Relaxed structures from a DFT study of gaseous InMe(dmp); name: (3-dimethylaminopropyl)(methyl)indium

They can include metastable forms and fragments. An ion may have rearranged or come apart. Learned potentials proposed many of the starting structures.

The neutral form of InMe(dmp) (6 C, 15 H, 1 In and 1 N atoms, doublet), relaxed in ωB97X-D3(BJ):
23
pbc="F F F"
In -1.631 0.249 0.811
C -1.461 -1.508 2.105
H -2.172 -1.428 2.942
H -1.686 -2.439 1.561
H -0.444 -1.584 2.528
C -0.246 1.916 1.208
C 0.786 1.931 0.076
C 1.226 0.52 -0.32
N 0.099 -0.313 -0.79
C 0.443 -1.736 -0.765
C -0.339 0.079 -2.133
H -0.75 2.889 1.299
H 0.248 1.71 2.174
H 0.375 2.447 -0.808
H 1.698 2.494 0.346
H 1.646 0.019 0.567
H 2.02 0.543 -1.093
H -0.43 -2.331 -1.071
H 1.284 -1.961 -1.448
H 0.72 -2.033 0.255
H -1.202 -0.535 -2.43
H 0.472 -0.058 -2.875
H -0.655 1.13 -2.14

The cation of InMe(dmp) (6 C, 15 H, 1 In and 1 N atoms, charge +1, singlet), relaxed in ωB97X-D3(BJ):
23
pbc="F F F"
In -1.474 0.565 -0.196
C -1.772 2.588 0.255
H -1.232 3.208 -0.477
H -2.839 2.848 0.225
H -1.377 2.803 1.259
C -1.683 -1.46 -0.75
C -0.377 -2.149 -0.324
C 0.851 -1.274 -0.59
N 0.743 0.053 0.078
C 1.672 1.034 -0.517
C 0.979 -0.052 1.533
H -2.573 -1.924 -0.302
H -1.818 -1.494 -1.844
H -0.421 -2.425 0.742
H -0.242 -3.096 -0.87
H 0.937 -1.084 -1.671
H 1.781 -1.774 -0.268
H 1.457 1.151 -1.589
H 1.55 2.007 -0.019
H 2.718 0.705 -0.402
H 1.999 -0.415 1.74
H 0.855 0.937 1.999
H 0.264 -0.752 1.989

The anion of InMe(dmp) (6 C, 15 H, 1 In and 1 N atoms, charge -1, singlet), relaxed in ωB97X-D3(BJ):
23
pbc="F F F"
In -2.079 0.27 0.724
C -1.235 -1.313 2.18
H -1.696 -1.13 3.172
H -1.485 -2.353 1.894
H -0.137 -1.238 2.314
C -0.405 1.812 1.224
C 0.698 1.835 0.16
C 1.142 0.428 -0.253
N 0.082 -0.349 -0.898
C 0.36 -1.773 -0.887
C -0.221 0.116 -2.239
H -0.819 2.83 1.354
H 0.028 1.509 2.198
H 0.35 2.38 -0.737
H 1.617 2.372 0.481
H 1.435 -0.12 0.657
H 2.039 0.47 -0.916
H -0.501 -2.321 -1.302
H 1.264 -2.032 -1.486
H 0.505 -2.113 0.148
H -1.068 -0.46 -2.643
H 0.651 0.007 -2.926
H -0.526 1.17 -2.218
